Relaxed point defects in InLuO3 (Ibca)

Each is one defect in a periodic cell, named by the atoms that it adds and removes. Nearby atoms may have rearranged, and its site needn't be the most stable one. Unless it was free, the lattice is the bulk crystal's, which may come from another functional.

One interstitial In atom (In17Lu16O48, charge +1), loosely relaxed in r2SCAN:
81
Lattice="10.2553 0 0 0 0 -10.273 0 10.2838 0" pbc="T T T"
Lu 5.165 2.576 -9.993
Lu 10.249 7.748 -9.946
O 3.728 1.091 -9.32
O 0.863 3.766 -9.199
O 6.792 3.88 -9.156
O 1.587 6.468 -9.163
O 6.267 6.721 -9.067
O 4.005 8.624 -9.068
O 8.625 9.009 -9.127
O 9.373 1.509 -9.033
O 4.032 4.191 -8.838
O 1.21 9.381 -8.754
O 6.433 1.112 -8.721
O 9.031 6.283 -8.697
In 1.531 1.591 -8.559
In 4.825 10.238 -7.782
In 7.691 2.568 -7.716
In 0.28 5.172 -7.694
In 5.562 5.203 -7.743
In 2.564 7.707 -7.724
In 7.647 7.677 -7.719
In 9.712 10.115 -7.611
In 3.182 3.127 -7.202
O 8.997 3.997 -6.72
O 3.889 6.152 -6.722
O 6.317 9.144 -6.747
O 1.005 0.824 -6.51
O 6.133 3.569 -6.404
O 1.098 6.757 -6.401
O 8.561 1.222 -6.289
O 4.169 1.423 -6.296
O 6.702 6.376 -6.281
O 9.027 8.601 -6.343
O 3.523 8.991 -6.305
O 1.456 3.966 -6.162
Lu 10.218 2.51 -5.453
Lu 5.1 7.681 -5.503
Lu 7.664 4.787 -5.155
Lu 2.582 0.271 -5.113
Lu 2.519 5.527 -5.089
Lu 7.633 9.913 -5.126
Lu 10.237 7.718 -4.779
Lu 5.167 2.529 -4.711
O 3.521 3.858 -4.095
O 6.724 1.21 -3.974
O 8.643 6.372 -4.022
O 1.594 9.006 -3.995
O 9.107 3.54 -3.911
O 4.011 6.689 -3.898
O 6.216 8.675 -3.906
O 1.124 1.554 -3.828
O 6.334 4.036 -3.563
O 9.023 9.178 -3.562
O 3.906 1.088 -3.495
O 1.179 6.267 -3.55
In 2.567 2.558 -2.57
In 7.666 2.564 -2.604
In 4.774 5.128 -2.59
In 9.875 5.156 -2.623
In 2.557 7.676 -2.598
In 7.683 7.697 -2.588
In 0.327 10.264 -2.572
In 5.494 10.262 -2.565
O 1.203 4.041 -1.69
O 3.963 9.09 -1.68
O 9.025 1.103 -1.629
O 6.348 6.221 -1.608
O 6.272 1.565 -1.267
O 3.988 3.568 -1.286
O 9.155 6.735 -1.259
O 1.116 8.703 -1.287
O 8.585 3.939 -1.237
O 3.518 6.378 -1.168
O 6.74 9.026 -1.139
O 1.583 1.278 -0.974
Lu 10.158 2.663 -0.526
Lu 5.148 7.663 -0.395
Lu 2.66 9.831 -0.146
Lu 7.729 0.32 -0.027
Lu 2.502 4.833 -0.038
Lu 7.716 5.492 -0.021

One interstitial In atom (In17Lu16O48, charge +2, atomic moments summing to 0.8 μB), loosely relaxed in r2SCAN:
81
Lattice="10.2553 0 0 0 0 -10.273 0 10.2838 0" pbc="T T T"
Lu 5.155 2.574 -9.978
Lu 10.243 7.741 -9.951
O 3.569 1.201 -9.178
O 6.777 3.868 -9.162
O 1.569 6.433 -9.158
O 1.031 3.608 -9.114
O 6.26 6.728 -9.066
O 4.004 8.671 -9.077
O 8.634 9.008 -9.124
O 9.379 1.516 -9.024
O 4.018 4.167 -8.829
O 1.213 9.412 -8.754
O 6.387 1.096 -8.731
O 9.039 6.256 -8.709
In 1.491 1.541 -8.632
In 7.68 2.553 -7.707
In 0.3 5.159 -7.704
In 5.566 5.203 -7.748
In 2.569 7.698 -7.729
In 7.655 7.673 -7.719
In 4.81 10.236 -7.748
In 9.712 10.113 -7.589
In 3.225 3.162 -7.182
O 9.01 3.996 -6.73
O 3.887 6.146 -6.736
O 6.325 9.146 -6.743
O 1.1 0.96 -6.627
O 6.13 3.553 -6.415
O 1.105 6.746 -6.403
O 8.597 1.215 -6.278
O 4.12 1.455 -6.314
O 6.705 6.374 -6.283
O 9.041 8.596 -6.336
O 3.521 8.999 -6.309
O 1.5 3.935 -6.224
Lu 10.221 2.533 -5.46
Lu 5.106 7.682 -5.503
Lu 7.667 4.789 -5.154
Lu 2.581 0.287 -5.11
Lu 2.521 5.522 -5.091
Lu 7.635 9.904 -5.119
Lu 10.235 7.698 -4.773
Lu 5.166 2.527 -4.707
O 3.51 3.852 -4.085
O 6.729 1.212 -3.981
O 8.635 6.37 -4.024
O 1.583 9.012 -4.001
O 9.115 3.546 -3.909
O 4.006 6.684 -3.909
O 6.216 8.672 -3.908
O 1.111 1.544 -3.843
O 6.33 4.033 -3.571
O 9.025 9.171 -3.557
O 3.9 1.084 -3.504
O 1.183 6.254 -3.549
In 2.553 2.561 -2.57
In 7.662 2.564 -2.605
In 4.778 5.129 -2.591
In 9.867 5.164 -2.621
In 2.56 7.678 -2.608
In 7.679 7.694 -2.59
In 0.317 10.259 -2.569
In 5.501 10.26 -2.581
O 1.188 4.05 -1.653
O 3.97 9.099 -1.684
O 9.031 1.115 -1.612
O 6.341 6.226 -1.611
O 6.257 1.559 -1.26
O 3.988 3.559 -1.283
O 9.151 6.737 -1.255
O 1.136 8.709 -1.273
O 8.573 3.947 -1.231
O 3.523 6.385 -1.169
O 6.741 9.028 -1.142
O 1.568 1.285 -0.943
Lu 10.128 2.687 -0.528
Lu 5.153 7.669 -0.398
Lu 2.68 9.828 -0.171
Lu 2.528 4.831 -0.051
Lu 7.719 0.309 -0.028
Lu 7.694 5.498 -0.025

O in place of one Lu atom (In16Lu15O49, charge +1, atomic moments summing to 1.7 μB), loosely relaxed in r2SCAN:
80
Lattice="10.2553 0 0 0 0 -10.273 0 10.2838 0" pbc="T T T"
Lu 7.663 0.298 -10.252
Lu 2.592 4.839 -10.252
Lu 7.704 5.461 -10.267
Lu 2.548 9.965 -10.266
Lu 5.122 2.569 -9.898
Lu 0 7.713 -9.859
O 3.502 1.276 -9.176
O 6.748 3.865 -9.178
O 9.146 1.574 -9.116
O 1.108 3.567 -9.117
O 1.603 6.396 -9.108
O 8.654 9.029 -9.108
O 6.257 6.696 -9.018
O 4 8.731 -9.019
O 6.327 1.086 -8.708
O 3.925 4.054 -8.704
O 9.054 6.218 -8.675
O 1.2 9.201 -8.687
In 4.785 0.006 -7.707
In 9.895 0.069 -7.685
In 2.505 2.549 -7.733
In 7.735 2.583 -7.743
In 0.38 5.081 -7.69
In 5.466 5.139 -7.708
In 2.549 7.732 -7.688
In 7.705 7.703 -7.687
O 1.274 1.045 -6.814
O 8.987 4.091 -6.823
O 3.929 6.266 -6.718
O 6.328 9.168 -6.716
O 8.521 1.178 -6.393
O 4.03 1.555 -6.403
O 6.232 3.591 -6.404
O 1.734 3.977 -6.397
O 1.119 6.728 -6.361
O 9.136 8.712 -6.359
O 6.754 6.388 -6.235
O 3.507 9.04 -6.234
Lu 5.129 7.715 -5.495
Lu 2.514 0.368 -5.223
Lu 7.739 4.776 -5.218
Lu 2.582 5.493 -5.143
Lu 7.673 9.94 -5.14
Lu 5.127 2.572 -4.835
Lu 0 7.716 -4.792
O 0.005 2.575 -4.743
O 6.663 1.226 -3.994
O 0.859 1.813 -3.95
O 9.397 3.334 -3.954
O 3.592 3.921 -3.997
O 8.744 6.262 -3.964
O 1.51 9.167 -3.962
O 4.029 6.733 -3.887
O 6.231 8.698 -3.887
O 3.807 1.143 -3.576
O 6.452 4.004 -3.578
O 1.267 6.317 -3.539
O 8.986 9.112 -3.539
In 4.828 5.164 -2.589
In 2.595 7.749 -2.568
In 7.66 7.677 -2.567
In 5.426 10.265 -2.586
In 7.589 2.509 -2.517
In 2.666 2.636 -2.519
In 10.007 5.264 -2.488
In 0.248 10.163 -2.487
O 8.991 1.087 -1.619
O 1.263 4.056 -1.621
O 6.356 6.228 -1.578
O 3.899 9.198 -1.579
O 1.563 1.225 -1.29
O 8.693 3.919 -1.29
O 6.183 1.531 -1.239
O 4.074 3.615 -1.241
O 9.138 6.751 -1.207
O 1.115 8.674 -1.209
O 3.556 6.414 -1.137
O 6.699 9.013 -1.138
Lu 0.001 2.571 -0.42
Lu 5.128 7.715 -0.323

O in place of one Lu atom (In16Lu15O49, charge -1), loosely relaxed in r2SCAN:
80
Lattice="10.2553 0 0 0 0 -10.273 0 10.2838 0" pbc="T T T"
Lu 7.71 5.462 -10.261
Lu 2.542 9.963 -10.26
Lu 7.67 0.312 -10.243
Lu 2.585 4.831 -10.244
Lu 5.128 2.572 -9.904
Lu 10.254 7.712 -9.885
O 3.514 1.267 -9.159
O 6.744 3.873 -9.156
O 9.149 1.584 -9.124
O 1.107 3.558 -9.126
O 1.601 6.395 -9.121
O 8.652 9.03 -9.121
O 6.253 6.7 -9.026
O 4 8.725 -9.024
O 6.316 1.096 -8.724
O 3.941 4.048 -8.725
O 9.067 6.236 -8.714
O 1.185 9.186 -8.715
In 4.787 0.011 -7.704
In 9.881 0.076 -7.663
In 2.486 2.547 -7.709
In 7.772 2.596 -7.704
In 0.373 5.066 -7.664
In 5.467 5.132 -7.704
In 2.538 7.741 -7.693
In 7.714 7.685 -7.694
O 1.292 0.996 -6.826
O 8.969 4.143 -6.818
O 3.939 6.291 -6.736
O 6.314 9.135 -6.737
O 8.435 1.107 -6.458
O 1.825 4.037 -6.466
O 4.036 1.557 -6.389
O 6.219 3.587 -6.389
O 1.121 6.765 -6.364
O 9.131 8.661 -6.366
O 6.737 6.375 -6.241
O 3.516 9.052 -6.24
Lu 5.127 7.714 -5.497
Lu 2.494 0.381 -5.225
Lu 7.761 4.765 -5.225
Lu 2.571 5.478 -5.176
Lu 7.681 9.947 -5.176
Lu 5.128 2.571 -4.823
Lu 10.254 7.715 -4.786
O 0.039 2.627 -4.646
O 6.664 1.219 -3.997
O 3.592 3.922 -3.999
O 8.708 6.303 -3.984
O 1.542 9.131 -3.981
O 4.027 6.73 -3.883
O 6.225 8.696 -3.883
O 0.922 1.775 -3.807
O 9.337 3.386 -3.807
O 3.824 1.132 -3.564
O 6.436 4.008 -3.565
O 1.246 6.287 -3.55
O 9.007 9.143 -3.549
In 4.825 5.152 -2.59
In 2.581 7.738 -2.578
In 7.672 7.688 -2.579
In 5.431 10.274 -2.588
In 7.634 2.503 -2.547
In 2.62 2.637 -2.548
In 9.977 5.203 -2.534
In 0.274 10.226 -2.533
O 8.997 1.072 -1.599
O 1.257 4.072 -1.6
O 6.351 6.232 -1.574
O 3.901 9.193 -1.572
O 4.054 3.602 -1.251
O 1.583 1.233 -1.228
O 6.201 1.541 -1.248
O 8.669 3.906 -1.228
O 9.139 6.736 -1.242
O 1.113 8.689 -1.242
O 3.552 6.409 -1.143
O 6.702 9.018 -1.142
Lu 0 2.572 -0.414
Lu 5.127 7.714 -0.333

O in place of one Lu atom (In16Lu15O49, charge -3), loosely relaxed in r2SCAN:
80
Lattice="10.2553 0 0 0 0 -10.273 0 10.2838 0" pbc="T T T"
Lu 7.69 0.347 -10.266
Lu 2.539 9.989 -10.259
Lu 0.028 7.673 -9.913
Lu 5.119 2.589 -9.755
O 6.804 3.923 -9.064
O 1.53 6.443 -9.065
O 8.661 9.017 -9.136
O 3.504 1.187 -9.046
O 9.11 1.547 -9.036
O 6.206 6.728 -9.016
O 4.005 8.716 -9.019
O 0.944 3.416 -8.852
O 8.992 6.248 -8.691
O 1.192 9.22 -8.692
O 6.357 1.086 -8.633
O 4.055 3.869 -8.386
In 0.407 5.143 -7.79
In 4.746 0.015 -7.686
In 9.904 0.024 -7.719
In 2.54 2.617 -7.719
In 7.74 2.602 -7.699
In 5.469 5.146 -7.675
In 2.558 7.679 -7.746
In 7.681 7.727 -7.722
O 1.194 1.1 -6.691
O 9.072 4.095 -6.707
O 3.911 6.275 -6.694
O 6.332 9.214 -6.709
O 1.09 6.731 -6.351
O 9.109 8.745 -6.374
O 8.658 1.269 -6.26
O 4.003 1.564 -6.321
O 6.299 3.553 -6.334
O 6.707 6.427 -6.275
O 3.499 9.037 -6.285
O 1.598 3.896 -6.181
Lu 10.239 2.605 -5.49
Lu 5.108 7.752 -5.512
Lu 7.699 4.835 -5.153
Lu 2.543 0.337 -5.139
Lu 2.537 5.517 -5.132
Lu 7.661 9.994 -5.123
Lu 5.096 2.631 -4.762
Lu 10.243 7.74 -4.786
O 6.673 1.295 -3.982
O 8.646 6.438 -4.008
O 3.956 6.826 -3.966
O 1.562 9.048 -3.978
O 1.052 1.529 -3.924
O 9.06 3.559 -3.911
O 3.534 3.963 -3.932
O 6.212 8.759 -3.888
O 3.871 1.134 -3.566
O 6.328 4.148 -3.609
O 1.174 6.283 -3.576
O 9.009 9.219 -3.556
In 2.426 2.602 -2.633
In 9.87 5.156 -2.586
In 4.764 5.346 -2.624
In 7.687 7.759 -2.551
In 0.299 0.027 -2.534
In 5.429 0.048 -2.53
In 7.595 2.636 -2.511
In 2.507 7.715 -2.526
O 1.03 3.904 -1.827
O 9.01 1.147 -1.578
O 6.387 6.324 -1.607
O 3.885 9.256 -1.558
O 4.916 3.798 -1.263
O 3.578 6.483 -1.252
O 9.136 6.726 -1.252
O 6.253 1.512 -1.192
O 1.068 8.734 -1.239
O 1.523 1.223 -1.127
O 8.595 3.916 -1.118
O 6.697 9.036 -1.122
O 3.682 3.001 -1.014
Lu 5.064 7.701 -0.356
Lu 0.059 2.667 -0.345
Lu 7.649 5.495 -0.002

O in place of one Lu atom (In16Lu15O49, charge -5), relaxed in r2SCAN:
80
Lattice="10.2553 0 0 0 0 -10.273 0 10.2838 0" pbc="T T T"
Lu 4.9 2.598 -9.855
Lu 0.058 7.744 -9.944
O 6.703 3.929 -9.152
O 9.17 1.549 -9.098
O 1.521 6.51 -9.054
O 8.656 9.051 -9.143
O 6.23 6.732 -9.013
O 4.022 8.678 -9.009
O 0.648 3.602 -8.878
O 3.698 1.022 -8.8
O 1.209 9.311 -8.763
O 6.411 1.148 -8.654
O 8.987 6.307 -8.702
O 4.04 3.871 -8.334
In 2.375 2.682 -8.055
In 7.729 2.642 -7.775
In 2.585 7.736 -7.759
In 9.932 0.069 -7.745
In 5.478 5.149 -7.678
In 0.36 5.258 -7.741
In 7.71 7.735 -7.726
In 4.886 10.265 -7.581
O 1.29 1.203 -6.843
O 9.001 4.14 -6.732
O 3.93 6.282 -6.692
O 6.413 9.165 -6.684
O 1.118 6.777 -6.353
O 9.169 8.782 -6.385
O 8.669 1.297 -6.32
O 6.294 3.587 -6.328
O 1.594 3.957 -6.284
O 6.725 6.442 -6.264
O 3.507 9.006 -6.242
O 4.237 1.391 -6.131
Lu 0.02 2.646 -5.558
Lu 5.108 7.738 -5.482
Lu 2.569 0.418 -5.139
Lu 7.696 4.836 -5.14
Lu 2.567 5.488 -5.139
Lu 7.695 10.03 -5.139
Lu 0.028 7.738 -4.796
Lu 5.115 2.646 -4.719
O 0.898 1.388 -4.148
O 6.722 1.297 -3.957
O 3.54 3.957 -3.993
O 8.668 6.441 -4.013
O 1.629 9.006 -4.036
O 9.097 3.586 -3.949
O 4.017 6.777 -3.925
O 6.223 8.782 -3.893
O 1.206 6.283 -3.585
O 8.978 9.165 -3.593
O 6.391 4.142 -3.548
O 3.846 1.202 -3.434
In 0.25 10.264 -2.696
In 9.913 5.149 -2.599
In 7.681 7.735 -2.553
In 5.461 0.069 -2.532
In 7.663 2.642 -2.503
In 4.776 5.258 -2.537
In 2.551 7.736 -2.519
In 2.763 2.682 -2.22
O 1.097 3.871 -1.943
O 8.981 1.148 -1.623
O 6.404 6.308 -1.576
O 1.439 1.023 -1.478
O 3.928 9.311 -1.515
O 4.493 3.601 -1.402
O 9.16 6.732 -1.265
O 1.115 8.679 -1.268
O 6.223 1.55 -1.179
O 3.616 6.511 -1.223
O 8.688 3.929 -1.125
O 6.735 9.052 -1.135
Lu 0.237 2.599 -0.423
Lu 5.08 7.745 -0.334
Lu 7.697 0.399 -0.003
O 2.569 2.373 -0.002
Lu 7.695 5.487 -0.002
Lu 2.568 10.214 -0.003

O in place of one Lu atom (In16Lu15O49, charge +2, atomic moments summing to 2.6 μB), relaxed in r2SCAN:
80
Lattice="10.2553 0 0 0 0 -10.273 0 10.2838 0" pbc="T T T"
Lu 7.701 5.444 -10.257
Lu 2.553 9.982 -10.256
Lu 5.129 2.571 -9.913
Lu 0 7.713 -9.853
O 3.503 1.292 -9.163
O 6.753 3.851 -9.164
O 9.124 1.568 -9.122
O 1.132 3.576 -9.122
O 1.62 6.422 -9.124
O 8.635 9.005 -9.124
O 6.267 6.693 -9.012
O 3.989 8.737 -9.013
O 6.316 1.068 -8.726
O 3.941 4.075 -8.725
O 9.057 6.171 -8.62
O 1.197 9.256 -8.62
In 4.79 0.002 -7.707
In 9.773 0.033 -7.702
In 7.68 2.524 -7.741
In 2.575 2.62 -7.74
In 0.482 5.111 -7.702
In 5.466 5.144 -7.708
In 2.574 7.728 -7.68
In 7.681 7.7 -7.678
O 1.269 0.979 -6.894
O 8.984 4.162 -6.894
O 3.932 6.261 -6.712
O 6.324 9.17 -6.713
O 8.533 1.203 -6.375
O 4.007 1.562 -6.407
O 6.247 3.583 -6.405
O 1.724 3.945 -6.378
O 1.136 6.744 -6.36
O 9.118 8.685 -6.359
O 6.745 6.378 -6.226
O 3.51 9.051 -6.228
Lu 5.128 7.716 -5.486
Lu 2.547 0.347 -5.186
Lu 7.708 4.798 -5.185
Lu 2.577 5.474 -5.14
Lu 7.676 9.957 -5.14
O 0.001 2.575 -4.789
Lu 5.127 2.571 -4.835
Lu 10.254 7.713 -4.785
O 6.655 1.236 -3.989
O 0.851 1.808 -4.019
O 9.405 3.334 -4.014
O 3.6 3.909 -3.99
O 8.738 6.259 -3.943
O 4.025 6.729 -3.886
O 6.233 8.699 -3.886
O 1.516 9.168 -3.944
O 3.806 1.125 -3.581
O 6.449 4.017 -3.581
O 1.262 6.319 -3.532
O 8.993 9.111 -3.533
In 4.829 5.175 -2.586
In 2.597 7.75 -2.56
In 7.658 7.679 -2.56
In 5.426 10.253 -2.587
In 7.589 2.51 -2.517
In 2.668 2.633 -2.517
In 10.012 5.269 -2.472
In 0.244 10.158 -2.471
O 8.995 1.096 -1.626
O 1.262 4.048 -1.626
O 6.364 6.221 -1.566
O 3.892 9.207 -1.565
O 1.563 1.229 -1.301
O 8.694 3.916 -1.301
O 6.181 1.527 -1.246
O 4.076 3.617 -1.246
O 9.143 6.749 -1.17
O 1.11 8.679 -1.169
O 3.563 6.42 -1.145
O 6.691 9.009 -1.145
Lu 0 2.572 -0.41
Lu 5.127 7.714 -0.317
Lu 7.655 0.298 -0.01
Lu 2.602 4.847 -0.01

O in place of one Lu atom (In16Lu15O49, charge -2, atomic moments summing to 0.9 μB), loosely relaxed in r2SCAN:
80
Lattice="10.2553 0 0 0 0 -10.273 0 10.2838 0" pbc="T T T"
Lu 7.68 0.359 -10.264
Lu 7.669 5.496 -10.267
Lu 2.541 9.975 -10.266
Lu 0.024 7.68 -9.911
Lu 5.144 2.548 -9.685
O 8.645 9.03 -9.15
O 3.519 1.182 -9.056
O 6.794 3.908 -9.07
O 1.531 6.438 -9.074
O 9.11 1.555 -9.035
O 6.208 6.716 -9.023
O 4 8.705 -9.028
O 0.98 3.427 -8.865
O 9.002 6.247 -8.695
O 1.189 9.224 -8.705
O 6.361 1.08 -8.624
O 4.063 3.841 -8.362
In 0.42 5.142 -7.794
In 9.899 0.017 -7.724
In 2.535 2.603 -7.701
In 7.75 2.608 -7.686
In 5.472 5.15 -7.667
In 2.551 7.67 -7.747
In 7.689 7.72 -7.729
In 4.745 10.277 -7.683
O 1.192 1.088 -6.697
O 9.075 4.098 -6.708
O 3.909 6.266 -6.701
O 6.338 9.207 -6.724
O 1.089 6.717 -6.351
O 9.109 8.74 -6.378
O 8.651 1.265 -6.263
O 4.016 1.537 -6.314
O 6.3 3.553 -6.32
O 6.714 6.418 -6.275
O 3.492 9.027 -6.3
O 1.613 3.871 -6.162
Lu 10.234 2.599 -5.504
Lu 5.116 7.758 -5.539
Lu 2.536 0.32 -5.149
Lu 7.708 4.828 -5.147
Lu 2.527 5.51 -5.144
Lu 7.659 9.984 -5.131
Lu 5.102 2.61 -4.763
Lu 10.239 7.731 -4.794
O 6.675 1.281 -3.967
O 8.646 6.431 -4
O 3.951 6.844 -3.995
O 1.562 9.038 -3.983
O 1.017 1.499 -3.942
O 9.075 3.557 -3.91
O 3.561 3.975 -3.904
O 6.208 8.75 -3.896
O 6.326 4.113 -3.557
O 1.182 6.277 -3.568
O 9.01 9.214 -3.557
O 3.848 1.156 -3.539
In 2.369 2.597 -2.717
In 4.824 5.401 -2.726
In 9.879 5.162 -2.578
In 7.695 7.768 -2.551
In 0.302 0.003 -2.531
In 5.426 0.049 -2.535
In 7.661 2.608 -2.525
In 2.507 7.712 -2.54
O 1.054 3.9 -1.825
O 9.011 1.13 -1.571
O 6.397 6.319 -1.608
O 3.887 9.237 -1.568
O 3.623 6.458 -1.296
O 1.558 1.232 -1.153
O 6.196 1.617 -1.194
O 9.137 6.729 -1.25
O 1.084 8.722 -1.239
O 8.623 3.911 -1.109
O 6.684 9.072 -1.137
O 3.644 3.095 -0.994
O 4.649 4.024 -1.049
Lu 5.08 7.706 -0.357
Lu 0.071 2.65 -0.336

O in place of one Lu atom (In16Lu15O49, charge -4, atomic moments summing to 0.8 μB), loosely relaxed in r2SCAN:
80
Lattice="10.2553 0 0 0 0 -10.273 0 10.2838 0" pbc="T T T"
Lu 4.899 2.661 -9.929
Lu 0.024 7.685 -9.92
O 6.705 3.918 -9.166
O 9.123 1.542 -9.072
O 1.516 6.46 -9.054
O 8.655 9.039 -9.143
O 3.541 1.081 -9.042
O 6.238 6.725 -9.013
O 4.037 8.667 -9.017
O 6.328 1.154 -8.688
O 0.667 3.463 -8.707
O 8.98 6.28 -8.683
O 1.193 9.224 -8.705
O 4.036 3.912 -8.387
In 7.722 2.632 -7.768
In 2.467 2.661 -7.847
In 4.787 0.048 -7.686
In 9.908 0.051 -7.736
In 5.48 5.149 -7.683
In 0.363 5.218 -7.724
In 2.575 7.69 -7.743
In 7.683 7.75 -7.722
O 1.215 1.127 -6.732
O 9.015 4.126 -6.687
O 3.931 6.298 -6.694
O 6.353 9.233 -6.711
O 6.305 3.58 -6.353
O 9.137 8.758 -6.38
O 8.668 1.293 -6.291
O 4.016 1.59 -6.333
O 6.713 6.45 -6.269
O 1.111 6.777 -6.346
O 3.524 9.059 -6.282
O 1.587 3.948 -6.211
Lu 0.019 2.638 -5.509
Lu 5.114 7.764 -5.497
Lu 2.568 0.405 -5.139
Lu 7.695 4.85 -5.14
Lu 2.569 5.51 -5.14
Lu 7.695 10.015 -5.139
Lu 5.116 2.638 -4.768
Lu 0.023 7.763 -4.78
O 3.547 3.948 -4.065
O 6.723 1.293 -3.987
O 8.68 6.449 -4.009
O 1.612 9.058 -3.995
O 1.118 1.589 -3.944
O 9.087 3.581 -3.924
O 4.024 6.778 -3.933
O 6.256 8.758 -3.899
O 6.377 4.126 -3.59
O 1.206 6.297 -3.584
O 9.039 9.233 -3.566
O 3.921 1.127 -3.545
In 0.349 0.048 -2.591
In 9.912 5.15 -2.593
In 4.773 5.22 -2.555
In 7.708 7.751 -2.557
In 5.484 0.05 -2.543
In 7.668 2.632 -2.51
In 2.562 7.69 -2.535
In 2.67 2.66 -2.43
O 1.103 3.914 -1.889
O 9.064 1.156 -1.59
O 4.471 3.464 -1.571
O 6.411 6.281 -1.595
O 3.945 9.223 -1.573
O 9.152 6.726 -1.264
O 1.099 8.667 -1.26
O 1.596 1.081 -1.236
O 6.268 1.542 -1.206
O 3.621 6.46 -1.223
O 8.687 3.918 -1.112
O 6.737 9.04 -1.135
Lu 5.113 7.686 -0.358
Lu 0.24 2.662 -0.349
Lu 7.696 0.397 -0.003
O 2.57 2.822 -0.002
Lu 7.695 5.472 -0.003
Lu 2.569 9.9 -0.003

O in place of one In atom (In15Lu16O49, charge +1, atomic moments summing to 1.8 μB), loosely relaxed in r2SCAN:
80
Lattice="10.2553 0 0 0 0 -10.273 0 10.2838 0" pbc="T T T"
Lu 2.559 4.812 -10.271
Lu 2.593 9.917 -10.194
Lu 5.054 2.557 -9.917
Lu 0.022 7.685 -9.948
O 3.414 1.359 -9.254
O 6.716 3.792 -9.122
O 1.575 6.372 -9.136
O 3.878 8.502 -9.107
O 8.651 8.989 -9.143
O 9.039 1.567 -9.031
O 1.091 3.561 -9.022
O 6.264 6.671 -9.032
O 3.912 4.062 -8.702
O 9.058 6.174 -8.733
O 1.157 9.176 -8.678
O 6.364 0.871 -8.47
In 7.776 7.599 -7.753
In 2.532 2.569 -7.711
In 0.37 5.136 -7.7
In 5.452 5.137 -7.699
In 2.536 7.709 -7.684
O 5.558 10.279 -7.7
In 9.874 10.279 -7.7
In 7.776 2.673 -7.647
O 6.354 9.394 -6.924
O 1.157 1.096 -6.719
O 9.058 4.098 -6.666
O 3.911 6.209 -6.698
O 6.265 3.601 -6.369
O 1.09 6.713 -6.377
O 9.041 8.706 -6.371
O 8.651 1.282 -6.257
O 3.881 1.765 -6.297
O 1.573 3.903 -6.259
O 6.716 6.48 -6.279
O 3.417 8.913 -6.146
Lu 0.022 2.589 -5.45
Lu 5.05 7.72 -5.487
Lu 2.592 0.346 -5.205
Lu 7.685 4.851 -5.105
Lu 2.559 5.464 -5.127
Lu 7.759 10.007 -5.042
Lu 5.127 2.595 -4.772
Lu 0.019 7.727 -4.785
O 3.544 3.903 -3.969
O 8.684 6.416 -4.004
O 6.263 8.744 -3.988
O 1.595 9.051 -3.986
O 6.725 1.267 -3.935
O 1.135 1.574 -3.888
O 9.127 3.585 -3.875
O 4.032 6.725 -3.895
O 3.933 1.094 -3.565
O 1.219 6.257 -3.55
O 6.352 4.046 -3.534
O 9.064 9.204 -3.539
In 2.578 2.549 -2.563
In 4.78 5.138 -2.566
In 9.934 5.138 -2.563
In 2.576 7.726 -2.565
In 7.69 7.687 -2.593
In 0.406 10.275 -2.561
In 5.459 10.278 -2.566
In 7.692 2.583 -2.535
O 9.068 1.068 -1.585
O 1.221 4.016 -1.576
O 6.35 6.222 -1.593
O 3.934 9.18 -1.565
O 9.126 6.689 -1.25
O 4.033 3.549 -1.233
O 3.544 6.368 -1.162
O 1.138 8.699 -1.233
O 6.725 9.004 -1.195
O 1.602 1.225 -1.134
O 6.264 1.526 -1.14
O 8.686 3.856 -1.124
Lu 5.127 7.68 -0.358
Lu 0.021 2.547 -0.338
Lu 7.76 0.26 -0.086
Lu 7.685 5.423 -0.022

O in place of one In atom (In15Lu16O49, charge -1), relaxed in r2SCAN:
80
Lattice="10.2553 0 0 0 0 -10.273 0 10.2838 0" pbc="T T T"
Lu 2.564 4.804 -10.266
Lu 2.614 9.924 -10.181
Lu 5.051 2.518 -9.883
Lu 0.034 7.682 -9.943
O 3.411 1.37 -9.266
O 3.817 8.426 -9.172
O 8.667 8.986 -9.162
O 6.726 3.804 -9.125
O 1.561 6.353 -9.131
O 9.078 1.563 -9.034
O 1.093 3.554 -9.024
O 6.263 6.662 -9.044
O 3.925 4.078 -8.711
O 9.044 6.187 -8.724
O 1.149 9.176 -8.682
O 6.431 0.919 -8.47
In 7.743 7.639 -7.76
In 2.553 2.548 -7.717
In 7.741 2.627 -7.652
In 0.361 5.14 -7.702
In 5.466 5.132 -7.701
In 2.566 7.732 -7.684
In 9.878 10.273 -7.702
O 5.63 0.091 -7.563
O 6.452 9.346 -6.906
O 1.143 1.091 -6.726
O 9.041 4.081 -6.684
O 3.929 6.196 -6.693
O 6.265 3.603 -6.361
O 1.102 6.723 -6.381
O 9.077 8.7 -6.374
O 1.55 3.927 -6.272
O 6.73 6.467 -6.283
O 8.663 1.28 -6.244
O 3.794 1.875 -6.221
O 3.429 8.915 -6.137
Lu 0.033 2.585 -5.462
Lu 5.059 7.751 -5.515
Lu 2.613 0.357 -5.224
Lu 7.682 4.843 -5.114
Lu 2.568 5.467 -5.137
Lu 7.733 10 -5.08
Lu 5.1 2.592 -4.777
Lu 0.026 7.733 -4.787
O 8.688 6.409 -4.005
O 6.258 8.735 -3.966
O 1.57 9.063 -3.976
O 6.726 1.262 -3.947
O 1.133 1.584 -3.895
O 9.127 3.58 -3.88
O 3.53 3.921 -3.943
O 4.039 6.733 -3.906
O 1.219 6.25 -3.558
O 3.94 1.089 -3.54
O 6.355 4.055 -3.533
O 9.043 9.192 -3.542
In 2.581 2.53 -2.553
In 4.773 5.134 -2.567
In 9.932 5.133 -2.568
In 2.581 7.739 -2.582
In 7.683 7.687 -2.59
In 0.392 10.276 -2.565
In 5.469 10.275 -2.564
In 7.682 2.575 -2.54
O 9.038 1.068 -1.581
O 1.218 4.019 -1.576
O 6.353 6.211 -1.596
O 3.937 9.18 -1.59
O 9.13 6.685 -1.252
O 1.567 1.208 -1.158
O 6.255 1.532 -1.152
O 4.038 3.537 -1.224
O 3.529 6.349 -1.187
O 1.137 8.684 -1.235
O 6.727 9.002 -1.178
O 8.684 3.857 -1.13
Lu 5.096 7.679 -0.353
Lu 0.024 2.537 -0.347
Lu 7.727 0.264 -0.043
Lu 7.682 5.426 -0.019
